Relaxed point defects in BeZnTe2 (Pna21)

Each is one defect in a periodic cell, named by the atoms that it adds and removes. Nearby atoms may have rearranged, and its site needn't be the most stable one. Unless it was free, the lattice is the bulk crystal's, which may come from another functional.

Be in place of one Te atom (Be13Te23Zn12, charge +2), relaxed in r2SCAN:
48
Lattice="-7.1624 0 6.839 0 -8.3065 6.839 7.1624 8.3065 6.839" pbc="T T T"
Be -0.669 -1.382 3.513
Be 0.586 1.133 4.793
Te 3.098 5.134 5.799
Te -0.5 -0.932 5.885
Te -0.665 -5.219 5.971
Te -4.226 1.13 5.984
Te 2.881 1.135 6.058
Te -0.628 3 6.077
Be 4.129 3.184 6.793
Zn 0.752 -3.172 6.859
Zn -3.073 -1.05 6.874
Be 0.623 1.105 7.057
Te -3.186 3.198 9.247
Te 4.075 3.216 9.248
Te -2.83 -5.135 9.28
Te -6.391 -3.03 9.404
Te 4.243 -1.109 9.438
Te 0.487 0.914 9.397
Te 0.652 5.259 9.437
Te 4.304 7.174 9.431
Te 0.614 -3.058 9.478
Te -3.087 -0.988 9.488
Zn -4.144 -7.23 10.148
Zn -0.233 -5.491 10.134
Zn -4.745 1.237 10.124
Zn 6.547 3.121 10.14
Be -4.036 -3.134 10.185
Be 2.984 -3.065 10.174
Be -0.716 -1.042 10.246
Zn -0.71 3.107 10.247
Be 3.01 5.175 10.208
Zn 2.979 1.041 10.274
Te -4.032 -3.242 12.638
Te -0.512 7.349 12.634
Te -0.534 -0.934 12.687
Te 3.111 5.071 12.669
Te 2.921 1.156 12.895
Te -0.696 3.033 12.871
Be -6.578 -7.203 13.002
Be -3.053 -5.222 13.635
Zn 0.701 -3.05 13.647
Zn 4.216 -1.005 13.629
Be 0.569 1.066 13.615
Zn 0.653 5.181 13.593
Zn -2.948 -1.092 13.671
Be 4.177 3.098 13.663
Te 0.547 0.939 16.069
Be -0.575 -1.063 17.001

Be in place of one Te atom (Be13Te23Zn12, charge +4), relaxed in r2SCAN:
48
Lattice="-7.1624 0 6.839 0 -8.3065 6.839 7.1624 8.3065 6.839" pbc="T T T"
Te 0.534 0.841 2.351
Be -0.589 -1.101 3.343
Te -0.563 -0.948 5.813
Te 3 5.107 5.792
Te -0.681 -5.376 6.022
Te -4.273 1.105 5.996
Te 2.882 1.145 6.021
Te -0.713 2.923 5.996
Zn 0.599 -3.176 6.186
Zn -3.01 -1.067 6.746
Be 0.555 0.986 6.773
Be 4.189 2.99 6.897
Te -3.146 -5.098 9.223
Te 0.496 0.916 9.222
Te -3.144 3.142 9.223
Te 4.061 3.189 9.284
Te -2.965 -1.171 9.388
Te 4.242 -1.107 9.432
Te 0.632 5.254 9.434
Te -6.524 -3.068 9.458
Te 4.231 7.145 9.453
Zn -4.245 -7.312 10.212
Be -4.185 -3.127 10.203
Zn -4.249 0.976 10.246
Zn 2.918 1.035 10.194
Zn -0.67 3.094 10.205
Zn 6.517 3.069 10.215
Be 2.985 5.166 10.191
Zn -0.927 -5.714 10.29
Be 3.521 -3.161 10.293
Be -0.889 -0.627 10.298
Te -4.03 -3.259 12.645
Te 3.038 5.048 12.645
Te -0.483 7.317 12.625
Te -0.541 -0.982 12.656
Be 1.885 -1.056 12.808
Te 2.857 1.122 12.848
Te -0.713 3.045 12.84
Be -6.576 -7.32 13.59
Be -3.049 -5.262 13.612
Zn 0.473 -3.297 13.707
Zn -3.202 -1.059 13.705
Zn 4.368 -1.034 13.723
Be 0.479 1.112 13.67
Be 4.232 3.228 13.665
Zn 0.622 5.165 13.671
Te 0.49 0.923 16.075
Be -0.559 -1.054 17.012

Be in place of one Te atom (Be13Te23Zn12, charge -2), relaxed in r2SCAN:
48
Lattice="-7.1624 0 6.839 0 -8.3065 6.839 7.1624 8.3065 6.839" pbc="T T T"
Be 0.217 0.874 2.124
Be -0.166 -1.005 3.404
Zn 1.369 0.798 3.937
Te 3.086 5.138 5.848
Te -0.52 -0.951 5.934
Te -0.65 -5.266 5.998
Te 2.846 1.133 6.101
Te -4.29 1.152 6.115
Te -0.672 3.031 6.074
Be 4.128 3.144 6.786
Be 0.477 -7.261 6.898
Zn 0.654 -3.117 6.867
Be 0.529 1.073 6.946
Zn -2.993 -1.01 6.954
Te -2.818 -5.142 9.31
Te -3.184 3.164 9.336
Te 4.115 3.231 9.265
Te -6.374 -3.105 9.446
Te 0.47 0.975 9.371
Te 0.701 -2.937 9.495
Te 4.293 -1.086 9.456
Te 0.743 5.297 9.478
Te 4.495 7.238 9.497
Te -3.013 -1.043 9.557
Zn -0.047 -5.44 10.094
Be -3.989 -3.168 10.185
Be 3.061 -3.084 10.19
Be -0.656 -1.04 10.241
Zn 6.589 3.102 10.226
Zn -0.735 3.171 10.221
Be 3.131 5.251 10.243
Zn -4.071 -7.236 10.319
Zn 2.951 1.054 10.254
Te -0.493 7.37 12.635
Te -4.068 -3.241 12.678
Te -0.507 -0.936 12.724
Te 3.107 5.102 12.706
Te 2.942 1.154 12.905
Te -0.674 3.031 12.886
Zn -2.979 -1.051 13.647
Zn 0.629 5.218 13.645
Be -3 -5.177 13.746
Zn 0.624 -3.145 13.686
Zn 4.269 -1.019 13.702
Be 0.594 1.058 13.66
Be 4.207 3.127 13.691
Te 0.617 0.933 16.117
Be -0.524 -1.048 17.037

Be in place of one Te atom (Be13Te23Zn12, charge -4), loosely relaxed in r2SCAN:
48
Lattice="-7.1624 0 6.839 0 -8.3065 6.839 7.1624 8.3065 6.839" pbc="T T T"
Be 0.339 0.511 2.127
Be -0.506 -0.837 3.414
Te -0.488 -0.896 5.913
Te 3.114 5.127 5.881
Te 2.913 1.189 6.048
Te -0.633 3.034 6.006
Te -0.641 -5.267 6.079
Te -4.226 1.189 6.06
Zn 0.623 -3.073 6.92
Zn -2.92 -0.957 6.949
Be 0.595 1.106 6.868
Be 4.136 3.111 6.872
Te -3.035 -5.041 9.307
Te 0.506 0.941 9.332
Te -3.112 3.2 9.301
Te 4.096 3.246 9.335
Te 0.687 -3.082 9.543
Te -6.531 -2.926 9.521
Te 4.256 -1.112 9.473
Te 0.639 5.25 9.512
Te 4.237 7.161 9.527
Te -2.886 -1.065 9.555
Zn -0.179 -5.974 9.964
Zn -5.034 0.993 10.027
Be -4.141 -3.077 10.191
Be 3.018 -3.118 10.212
Be -0.537 -1.122 10.227
Zn -4.126 -7.21 10.262
Zn 2.957 1.046 10.273
Zn -0.71 3.091 10.268
Zn 6.627 3.169 10.291
Be 2.976 5.225 10.272
Te -4.08 -3.189 12.698
Te -0.486 -0.942 12.73
Te 3.086 5.145 12.737
Te 2.932 1.161 12.931
Te -0.652 3.05 12.943
Be -2.939 -5.152 13.694
Zn 0.629 -3.167 13.694
Zn -2.99 -0.967 13.651
Zn 4.28 -1.013 13.747
Be 0.584 1.049 13.7
Be 4.169 3.163 13.722
Zn 0.616 5.281 13.735
Be -6.531 -7.201 13.875
Te 0.527 0.914 16.148
Be -0.586 -1.08 17.091
Te -0.477 -0.877 19.526

Be in place of one Te atom (Be13Te23Zn12, charge +1, atomic moments summing to 0.5 μB), loosely relaxed in r2SCAN:
48
Lattice="-7.1624 0 6.839 0 -8.3065 6.839 7.1624 8.3065 6.839" pbc="T T T"
Be -0.24 -0.996 3.43
Be 0.585 0.956 4.511
Te 3.055 5.149 5.844
Te -0.511 -0.898 5.893
Te -0.667 -5.201 5.979
Te -4.227 1.15 6.003
Te 2.812 1.162 5.994
Te -0.714 3.092 6.186
Zn -3.046 -1.047 6.823
Be 4.107 3.179 6.774
Zn 0.718 -3.117 6.875
Be 0.55 1.141 6.969
Te 4.082 3.209 9.24
Te -2.892 -5.169 9.282
Te -3.268 3.07 9.327
Te -6.372 -3.019 9.426
Te 4.234 -1.161 9.427
Te -2.957 -1.137 9.437
Te 0.497 0.943 9.354
Te 0.622 -3.062 9.503
Te 0.69 5.293 9.481
Te 4.475 7.208 9.464
Zn -4.746 0.772 10.022
Zn 6.554 3.148 10.138
Zn -4.135 -7.311 10.151
Be -4.038 -3.197 10.181
Be 2.977 -3.14 10.211
Be -0.612 -1.048 10.246
Zn 2.982 1.017 10.25
Zn -0.733 3.118 10.225
Be 3.089 5.217 10.206
Zn -0.38 -5.443 10.295
Te -4.07 -3.229 12.653
Te -0.561 -0.899 12.697
Te 3.098 5.076 12.663
Te 2.911 1.164 12.882
Te -0.702 3.064 12.869
Be -6.579 -7.192 13.017
Zn -3.021 -1.033 13.639
Be 0.556 1.088 13.617
Zn 0.643 5.218 13.625
Be -3.075 -5.172 13.728
Zn 0.627 -3.029 13.699
Zn 4.187 -0.992 13.687
Be 4.168 3.104 13.661
Te 0.542 0.944 16.077
Be -0.582 -1.053 17.006
Te -0.538 -0.934 19.482

Be in place of one Te atom (Be13Te23Zn12, charge +3, atomic moments summing to 0.4 μB), loosely relaxed in r2SCAN:
48
Lattice="-7.1624 0 6.839 0 -8.3065 6.839 7.1624 8.3065 6.839" pbc="T T T"
Te 0.524 0.856 2.367
Be -0.602 -1.095 3.349
Te -0.557 -0.923 5.82
Te 3.087 5.073 5.765
Te -0.704 -5.375 6.029
Te -4.26 1.108 5.991
Te 2.905 1.114 6.032
Te -0.657 3.011 6.024
Zn 0.58 -3.175 6.174
Zn -3.018 -1.081 6.736
Be 0.572 1.024 6.778
Be 4.156 3.01 6.896
Te -3.131 -5.109 9.234
Te 0.489 0.941 9.224
Te -3.15 3.135 9.203
Te 4.045 3.189 9.286
Te -2.974 -1.178 9.374
Te -6.524 -3.065 9.465
Te 4.256 -1.103 9.451
Te 0.62 5.259 9.484
Te 4.222 7.134 9.452
Zn -4.25 -7.316 10.202
Be -4.181 -3.138 10.209
Zn 2.909 1.02 10.213
Zn -0.691 3.103 10.227
Zn 6.501 3.068 10.215
Be 2.973 5.158 10.21
Zn -0.91 -5.68 10.336
Be 3.545 -3.163 10.298
Be -0.894 -0.609 10.281
Zn -4.246 0.974 10.251
Be 1.817 -1.192 12.576
Te -0.579 -0.929 12.611
Te -4.045 -3.261 12.656
Te 3.036 5.024 12.662
Te -0.49 7.344 12.655
Te 2.846 1.066 12.841
Te -0.72 3.035 12.861
Be -6.568 -7.298 13.602
Be -3.019 -5.26 13.6
Zn 0.564 -3.159 13.74
Zn -3.107 -1.082 13.72
Zn 4.314 -1.063 13.708
Be 0.488 1.089 13.651
Be 4.176 3.141 13.658
Zn 0.604 5.164 13.664
Te 0.484 0.928 16.07
Be -0.559 -1.043 17.041

Be in place of one Te atom (Be13Te23Zn12, charge -1, atomic moments summing to 0.5 μB), loosely relaxed in r2SCAN:
48
Lattice="-7.1624 0 6.839 0 -8.3065 6.839 7.1624 8.3065 6.839" pbc="T T T"
Be 0.187 0.754 2.121
Be -0.235 -1.048 3.538
Zn 1.45 0.697 3.918
Te 3.1 5.142 5.846
Te -0.664 -5.227 5.999
Te -0.518 -0.951 5.987
Te -0.637 2.997 5.999
Te 2.857 1.139 6.095
Te -4.28 1.164 6.123
Be 4.148 3.16 6.781
Be 0.496 -7.161 6.869
Zn 0.677 -3.118 6.879
Zn -3.012 -1.009 6.969
Be 0.554 1.074 6.951
Te -2.878 -5.12 9.295
Te -3.161 3.16 9.316
Te 4.121 3.232 9.263
Te 0.491 0.95 9.368
Te -6.378 -3.071 9.47
Te 0.691 -3.002 9.504
Te 4.296 -1.091 9.463
Te 0.74 5.295 9.465
Te 4.514 7.276 9.504
Te -3.028 -1.022 9.569
Zn -0.228 -5.463 9.985
Be -4.002 -3.131 10.214
Be 3.067 -3.099 10.188
Be -0.663 -1.051 10.247
Zn -0.716 3.145 10.226
Zn 6.588 3.105 10.222
Be 3.119 5.237 10.239
Zn -4.093 -7.231 10.319
Zn 2.964 1.044 10.263
Te -4.052 -3.231 12.688
Te -0.501 -0.934 12.717
Te 3.103 5.121 12.699
Te -0.475 7.406 12.671
Te 2.946 1.158 12.905
Te -0.657 3.046 12.888
Be -2.972 -5.178 13.72
Zn 0.631 -3.143 13.655
Zn -2.957 -1.043 13.661
Zn 4.27 -1.01 13.693
Be 0.599 1.063 13.653
Be 4.184 3.141 13.671
Zn 0.635 5.232 13.655
Te 0.613 0.943 16.115
Be -0.518 -1.039 17.045

Be in place of one Te atom (Be13Te23Zn12, charge -3, atomic moments summing to 0.5 μB), loosely relaxed in r2SCAN:
48
Lattice="-7.1624 0 6.839 0 -8.3065 6.839 7.1624 8.3065 6.839" pbc="T T T"
Be 0.225 0.803 2.136
Be -0.177 -0.877 3.395
Zn 1.765 0.746 3.62
Te -0.488 -0.912 5.903
Te 3.091 5.119 5.859
Te -0.641 -5.27 6.04
Te -4.262 1.159 6.069
Te 2.878 1.162 6.1
Te -0.659 3.038 6.054
Be 4.139 3.128 6.832
Zn 0.642 -3.084 6.877
Zn -2.949 -0.987 6.925
Be 0.557 1.092 6.911
Te -2.91 -5.102 9.309
Te -3.181 3.154 9.322
Te 4.092 3.229 9.301
Te 0.483 0.97 9.355
Te -6.439 -3.04 9.473
Te 0.685 -2.982 9.512
Te -2.965 -1.057 9.538
Te 4.274 -1.109 9.476
Te 0.673 5.28 9.494
Te 4.373 7.176 9.509
Zn -0.057 -5.597 10.069
Be -4.057 -3.144 10.181
Be 3.033 -3.112 10.199
Be -0.614 -1.059 10.239
Zn -0.751 3.144 10.238
Be 3.039 5.239 10.246
Zn -4.087 -7.249 10.266
Zn 2.951 1.039 10.274
Zn 6.578 3.141 10.268
Te -4.066 -3.216 12.687
Te -0.511 -0.935 12.733
Te 3.102 5.115 12.713
Te -0.496 7.39 12.662
Te 2.934 1.151 12.924
Te -0.663 3.051 12.909
Be -2.985 -5.176 13.722
Zn 0.621 -3.149 13.689
Zn -2.993 -1.008 13.671
Zn 4.257 -1.034 13.731
Be 0.581 1.061 13.676
Be 4.192 3.139 13.707
Zn 0.636 5.251 13.682
Be -6.606 -7.258 13.782
Te 0.565 0.946 16.131
Be -0.553 -1.051 17.066

One interstitial Be atom (Be25Te48Zn24, charge +2), relaxed in r2SCAN:
97
Lattice="-7.1624 -8.3065 -6.839 -7.1624 8.3065 -6.839 14.3247 0 -6.839" pbc="T T T"
Te 0.49 0.918 -18.093
Be 3.007 -3.105 -17.108
Be -0.575 -1.06 -17.103
Zn -4.218 1.041 -17.098
Zn 2.876 0.956 -17.06
Te -7.671 -0.93 -14.654
Te 3.062 -3.204 -14.65
Te -0.508 -0.933 -14.649
Te -4.277 1.148 -14.465
Te 2.891 1.135 -14.45
Te -0.688 3.021 -14.466
Te 3.061 5.107 -14.521
Be 4.122 -5.184 -13.699
Zn 0.609 -3.113 -13.674
Zn -10.107 -1.033 -13.681
Zn -2.964 -1.014 -13.726
Zn 4.187 -1.04 -13.671
Be -6.605 1.046 -13.7
Be 0.554 1.045 -13.687
Be -3.027 3.112 -13.699
Be 4.149 3.086 -13.661
Zn 0.557 5.197 -13.643
Te 0.504 -7.359 -11.233
Te -3.073 -5.099 -11.229
Te 4.086 -5.084 -11.238
Te 0.511 0.937 -11.229
Te -6.669 0.955 -11.234
Te 7.639 0.969 -11.238
Te -10.223 3.212 -11.196
Te -3.061 3.225 -11.236
Te 4.085 3.203 -11.213
Te -6.516 -3.007 -11.065
Te -2.893 -1.1 -11.068
Te 0.691 -3.018 -11.042
Te 7.875 -3.03 -11.039
Te -10.068 -1.125 -11.044
Te 4.278 -1.137 -11.044
Te 0.669 5.294 -11.026
Te 7.845 5.29 -11.04
Te 4.258 7.182 -11.02
Be -4.167 -3.07 -10.541
Zn -7.795 -5.193 -10.275
Zn -0.609 -5.181 -10.272
Be 3.022 -3.103 -10.272
Be -7.739 -1.023 -10.281
Be -0.555 -1.048 -10.291
Be 6.593 -0.985 -10.266
Zn 2.955 1.024 -10.251
Zn -4.21 1.059 -10.29
Zn -0.616 3.115 -10.265
Be -4.115 5.208 -10.27
Be 3.008 5.196 -10.282
Be -0.568 7.276 -10.274
Zn 6.499 -5.274 -10.248
Zn 10.035 1.119 -10.24
Zn -7.684 3.153 -10.221
Zn 6.521 3.152 -10.233
Be 10.182 -3.124 -10.031
Te -4.096 -3.196 -7.796
Te 3.086 -3.206 -7.814
Te -7.684 -0.917 -7.814
Te -0.477 -0.938 -7.818
Te 6.648 -0.932 -7.816
Te -4.09 5.11 -7.81
Te 3.072 5.099 -7.821
Te -4.271 -7.172 -7.621
Te -7.868 -5.309 -7.636
Te -0.682 -5.278 -7.625
Te 2.893 1.139 -7.621
Te 10.051 1.139 -7.622
Te -4.285 1.171 -7.64
Te -7.851 3.03 -7.61
Te -0.69 3.022 -7.626
Te 6.472 3.026 -7.61
Be -6.601 -7.27 -6.874
Be -2.995 -5.237 -6.886
Zn -6.651 -3.127 -6.91
Zn 0.649 -3.126 -6.857
Zn -2.903 -0.911 -6.917
Be -6.607 1.056 -6.854
Be 0.566 1.065 -6.858
Be 7.714 1.052 -6.853
Be -3.014 3.134 -6.861
Be 4.136 3.115 -6.87
Zn 0.618 5.192 -6.886
Zn 4.192 -1.025 -6.835
Zn 11.384 -0.987 -6.799
Zn -6.534 5.194 -6.829
Be -4.147 -3.055 -5.389
Te 0.488 0.935 -4.394
Te -3.075 3.221 -4.396
Te 0.715 -3.01 -4.221
Te -2.935 -1.137 -4.199
Te 4.266 -1.117 -4.203
Be -0.515 -1.072 -3.438
Zn 2.938 1.03 -3.424
Te -0.515 -0.946 -0.987

One interstitial Zn atom (Be24Te48Zn25, charge +2), relaxed in r2SCAN:
97
Lattice="-7.1624 -8.3065 -6.839 -7.1624 8.3065 -6.839 14.3247 0 -6.839" pbc="T T T"
Te 0.508 0.945 -18.031
Be 2.978 -3.174 -17.094
Be -0.559 -1.051 -17.083
Zn -4.178 1.036 -17.11
Zn 2.908 1.034 -17.009
Te 3.087 -3.212 -14.641
Te -7.621 -0.955 -14.646
Te -0.486 -0.94 -14.628
Te 3.083 5.098 -14.624
Te -4.215 1.136 -14.465
Te 2.904 1.137 -14.409
Te -0.666 3.022 -14.434
Be 4.162 -5.2 -13.683
Zn 0.631 -3.122 -13.668
Zn -10.102 -1.148 -13.715
Zn -2.93 -1.045 -13.687
Zn 4.208 -1.039 -13.651
Be -6.507 1.043 -13.736
Be 0.561 1.044 -13.659
Be -2.994 3.116 -13.69
Be 4.149 3.116 -13.661
Zn 0.623 5.194 -13.665
Zn -9.053 1.082 -12.698
Te 0.534 -7.375 -11.222
Te -3.062 -5.086 -11.221
Te 4.104 -5.089 -11.223
Te 0.513 0.938 -11.2
Te 7.684 0.936 -11.209
Te -6.687 0.957 -11.223
Te -10.211 3.209 -11.191
Te -3.05 3.228 -11.225
Te 4.094 3.211 -11.206
Te -6.466 -3.034 -11.005
Te 0.7 -3.017 -11.027
Te 7.856 -3.02 -11.019
Te -10.035 -1.122 -11.006
Te -2.886 -1.147 -11.041
Te 4.276 -1.137 -11.023
Te 0.699 5.288 -11.027
Te 7.841 5.278 -11.014
Te 4.279 7.171 -11.023
Zn -0.604 -5.192 -10.341
Be -4.133 -3.113 -10.256
Be 3.034 -3.112 -10.263
Be -0.546 -1.045 -10.255
Be 6.606 -1.041 -10.258
Be -4.12 5.207 -10.268
Be 3.03 5.199 -10.258
Be -0.549 7.264 -10.302
Zn -7.783 -5.195 -10.222
Zn 6.534 -5.167 -10.223
Be 10.149 -3.027 -10.223
Be -7.686 -1.08 -10.212
Zn -4.023 1.048 -10.191
Zn 2.967 1.023 -10.242
Zn 10.118 1.023 -10.225
Zn -0.591 3.122 -10.244
Zn 6.534 3.096 -10.233
Zn -7.746 3.198 -10.175
Te -4.085 -3.183 -7.791
Te 3.097 -3.213 -7.8
Te -7.656 -0.947 -7.775
Te -0.494 -0.936 -7.79
Te 6.675 -0.934 -7.802
Te -4.098 5.059 -7.8
Te 3.084 5.09 -7.794
Te -4.237 -7.178 -7.62
Te -7.819 -5.297 -7.59
Te -0.641 -5.265 -7.645
Te -4.261 1.132 -7.589
Te 2.912 1.131 -7.607
Te 10.075 1.137 -7.602
Te -7.834 3.023 -7.573
Te -0.668 3.017 -7.602
Te 6.494 3.017 -7.604
Be -3.018 -5.125 -6.876
Zn 4.233 -1.027 -6.851
Be 4.159 3.104 -6.852
Be -6.605 -7.269 -6.795
Zn -6.538 -3.13 -6.808
Zn 0.684 -3.062 -6.804
Zn -2.926 -1.021 -6.806
Zn 11.373 -1.024 -6.814
Be -6.597 1.038 -6.824
Be 0.587 1.046 -6.834
Be 7.74 1.045 -6.848
Be -2.988 3.096 -6.824
Zn 0.66 5.142 -6.79
Zn -6.548 5.202 -6.799
Te 0.526 0.947 -4.362
Te -3.057 3.199 -4.37
Te 0.71 -2.989 -4.178
Te -2.875 -1.125 -4.178
Te 4.291 -1.143 -4.202
Zn 3 1.021 -3.484
Be -0.547 -1.024 -3.398
Te -0.492 -0.931 -0.938

One Zn vacancy (Be24Te48Zn23, charge -2), relaxed in r2SCAN:
95
Lattice="-7.1624 -8.3065 -6.839 -7.1624 8.3065 -6.839 14.3247 0 -6.839" pbc="T T T"
Te 0.498 0.963 -18.059
Be 3.032 -3.106 -17.1
Be -0.552 -1.024 -17.107
Zn 2.953 1.047 -17.105
Zn -4.181 1.059 -17.1
Te 3.102 -3.214 -14.639
Te -7.668 -0.937 -14.629
Te -0.502 -0.936 -14.637
Te 3.074 5.096 -14.63
Te -4.26 1.137 -14.452
Te 2.904 1.128 -14.453
Te -0.681 3.022 -14.452
Be 4.211 -5.225 -13.715
Zn 0.662 -3.115 -13.687
Zn -10.135 -1.016 -13.663
Zn -2.952 -1.029 -13.656
Zn 4.329 -1.024 -13.723
Be -6.597 1.058 -13.677
Be 0.574 1.056 -13.685
Be -3.009 3.114 -13.684
Be 4.14 3.111 -13.688
Zn 0.628 5.188 -13.675
Te 0.515 -7.358 -11.206
Te -3.073 -5.093 -11.219
Te 4.121 -5.089 -11.223
Te 7.866 -2.981 -11.154
Te 0.526 0.947 -11.214
Te 7.668 0.933 -11.23
Te -6.653 0.951 -11.217
Te -10.253 3.234 -11.232
Te -3.069 3.212 -11.214
Te 4.095 3.213 -11.213
Te -6.475 -3.015 -11.013
Te 0.69 -3.015 -11.037
Te -10.052 -1.122 -11.028
Te -2.891 -1.131 -11.025
Te 4.291 -1.141 -11.049
Te 0.686 5.293 -11.025
Te 7.851 5.296 -11.026
Te 4.267 7.176 -11.027
Zn 6.62 -5.073 -10.277
Be 3.036 -3.109 -10.28
Be 10.102 -3.093 -10.269
Be 6.648 -1.105 -10.267
Be -0.557 -1.039 -10.259
Zn 2.99 1.007 -10.255
Zn 10.122 1.031 -10.269
Zn -7.819 3.121 -10.255
Zn 6.559 3.108 -10.264
Be -4.146 5.198 -10.258
Be 3.023 5.198 -10.258
Be -0.562 7.269 -10.253
Zn -0.633 -5.17 -10.24
Be -4.127 -3.113 -10.193
Be -7.723 -1.02 -10.189
Zn -4.212 1.024 -10.228
Zn -0.618 3.124 -10.249
Zn -7.792 -5.177 -10.127
Te -4.212 -3.233 -7.786
Te 3.072 -3.212 -7.803
Te -7.572 -1.011 -7.778
Te -0.514 -0.934 -7.797
Te 6.65 -0.937 -7.786
Te -4.089 5.094 -7.792
Te 3.075 5.098 -7.792
Te -4.279 -7.161 -7.609
Te -0.684 -5.282 -7.609
Te -4.262 1.123 -7.601
Te 2.897 1.137 -7.609
Te 10.048 1.131 -7.62
Te -7.85 3.03 -7.614
Te -0.682 3.026 -7.609
Te 6.487 3.025 -7.614
Te -7.803 -5.206 -7.541
Be -6.655 -7.209 -6.868
Be -3.051 -5.129 -6.885
Zn -3.012 -1.137 -6.87
Be -6.638 1.006 -6.888
Zn 0.614 -3.112 -6.829
Zn 4.206 -1.034 -6.825
Zn 11.364 -1.028 -6.837
Be 0.558 1.043 -6.838
Be 7.726 1.041 -6.839
Be -3.024 3.097 -6.839
Be 4.152 3.11 -6.84
Zn -6.555 5.192 -6.831
Zn 0.623 5.191 -6.787
Te 0.495 0.96 -4.376
Te -3.057 3.218 -4.376
Te 0.682 -3.018 -4.187
Te -2.902 -1.139 -4.204
Te 4.263 -1.126 -4.184
Be -0.577 -1.035 -3.431
Zn 2.935 1.046 -3.401
Te -0.509 -0.938 -0.964
